Relaxed structures: P-3m1 SnS2(0001) on F-43m GaN(111)A

3 cells of SnS2(0001) on 4 of GaN(111)A, with [01-10] along [10-1]; the film is strained by +0.2% and +0.2% in the plane and +0.0% along its normal. The learned potential PET-MAD placed the film on the substrate, for up to three pairs of terminations. DFT then relaxed up to 6 Å on each side of the interface, with the rest of the substrate held and the rest of the film rigid, and the same atoms of each slab alone.

The strained slab of P-3m1 SnS2(0001) alone (24 S and 12 Sn atoms), relaxed in r2SCAN+rVV10:
36
Lattice="6.359 0 0 -3.1795 5.5071 0 0 0 34.56" pbc="T T F"
S 0.692 1.393 6.935
S 3.871 3.229 6.935
S 0.691 5.065 6.936
Sn 4.932 1.393 8.397
Sn 1.752 3.229 8.397
Sn -1.428 5.066 8.397
S 2.811 1.394 9.858
S -0.368 3.229 9.858
S 2.811 5.064 9.859
S 0.69 1.391 12.855
S 3.869 3.227 12.855
S 0.69 5.063 12.855
Sn 4.927 1.392 14.317
Sn 1.748 3.228 14.317
Sn -1.432 5.063 14.317
S 2.805 1.392 15.778
S -0.374 3.227 15.778
S 2.805 5.063 15.778
S 0.69 1.391 18.782
S 3.869 3.227 18.782
S 0.69 5.063 18.782
Sn 4.927 1.392 20.244
Sn 1.748 3.228 20.244
Sn -1.432 5.063 20.244
S 2.805 1.392 21.706
S -0.374 3.227 21.706
S 2.805 5.063 21.706
S 0.688 1.398 24.703
S 3.867 3.233 24.703
S 0.688 5.069 24.703
Sn 4.928 1.399 26.163
Sn 1.748 3.234 26.163
Sn -1.431 5.07 26.163
S 2.806 1.399 27.625
S -0.373 3.234 27.625
S 2.806 5.07 27.625

The interface (36 Ga, 36 N, 24 S and 12 Sn atoms), relaxed in r2SCAN+rVV10:
108
Lattice="6.359 0 0 -3.1795 5.5071 0 0 0 60.48" pbc="T T F"
Ga -1.561 2.764 7.099
N -1.587 2.752 9.027
N 0.002 0 9.149
N 3.179 0 9.15
N 1.591 2.751 9.15
Ga 1.591 0.917 9.556
Ga 4.771 0.885 9.615
Ga 0.03 3.687 9.618
Ga 3.155 3.686 9.614
N 1.592 0.918 11.622
N 4.771 0.925 11.622
N -0.004 3.667 11.623
N 3.188 3.667 11.622
Ga 0.008 1.832 12.222
Ga 3.177 1.832 12.222
Ga -1.588 4.595 12.222
Ga 1.592 4.589 12.221
N 0 1.836 14.19
N 3.179 1.836 14.19
N -1.59 4.589 14.19
N 1.59 4.589 14.19
Ga 0 0 14.839
Ga 3.18 0 14.839
Ga -1.59 2.754 14.839
Ga 1.59 2.754 14.839
N 0 0 16.786
N 3.18 0 16.786
N -1.59 2.754 16.786
N 1.59 2.754 16.786
Ga 1.59 0.918 17.435
Ga 4.769 0.918 17.435
Ga 0 3.671 17.435
Ga 3.179 3.671 17.435
N 1.59 0.918 19.382
N 4.769 0.918 19.382
N 0 3.671 19.382
N 3.179 3.671 19.382
Ga 0 1.836 20.031
Ga 3.179 1.836 20.031
Ga -1.59 4.589 20.031
Ga 1.59 4.589 20.031
N 0 1.836 21.978
N 3.179 1.836 21.978
N -1.59 4.589 21.978
N 1.59 4.589 21.978
Ga 0 0 22.627
Ga 3.179 0 22.627
Ga -1.59 2.754 22.627
Ga 1.59 2.754 22.627
N 0 0 24.574
N 3.179 0 24.574
N -1.59 2.754 24.574
N 1.59 2.754 24.574
Ga 1.59 0.918 25.223
Ga 4.769 0.918 25.223
Ga 0 3.671 25.223
Ga 3.179 3.671 25.223
N -0.001 3.673 27.146
N 1.6 0.899 27.174
N 4.779 0.94 27.174
N 3.154 3.674 27.174
Ga 0.028 1.831 27.835
Ga 3.177 1.838 27.781
Ga -1.612 4.568 27.836
Ga 1.578 4.621 27.835
N 3.175 1.84 29.801
N 0.084 1.89 29.755
N -1.591 4.489 29.755
N 1.495 4.644 29.755
Ga -1.528 2.684 30.256
Ga 1.615 2.851 30.255
Ga -0.101 5.491 30.254
S 2.249 0.034 32.694
S 5.187 1.964 32.694
S 2.051 3.547 32.692
Sn 6.341 0.013 34.154
Sn -0.018 3.684 34.236
Sn 3.16 1.849 34.265
S 4.218 0.005 35.666
S 1.034 1.853 35.668
S -2.129 3.688 35.667
S 2.095 0.019 38.684
S 5.274 1.855 38.684
S 2.095 3.69 38.684
Sn 6.332 0.02 40.146
Sn 3.153 1.855 40.146
Sn -0.027 3.691 40.146
S 4.21 0.019 41.608
S 1.031 1.855 41.608
S 4.21 3.691 41.608
S 2.095 0.019 44.612
S 5.274 1.855 44.612
S 2.095 3.69 44.612
Sn 6.332 0.02 46.074
Sn 3.153 1.855 46.074
Sn -0.027 3.691 46.074
S 4.21 0.019 47.535
S 1.031 1.855 47.535
S 4.21 3.691 47.535
S 2.093 0.025 50.532
S 5.272 1.861 50.532
S 2.093 3.697 50.532
Sn 6.333 0.027 51.993
Sn 3.153 1.862 51.993
Sn -0.026 3.698 51.993
S 4.211 0.026 53.455
S 1.032 1.862 53.455
S 4.211 3.698 53.455
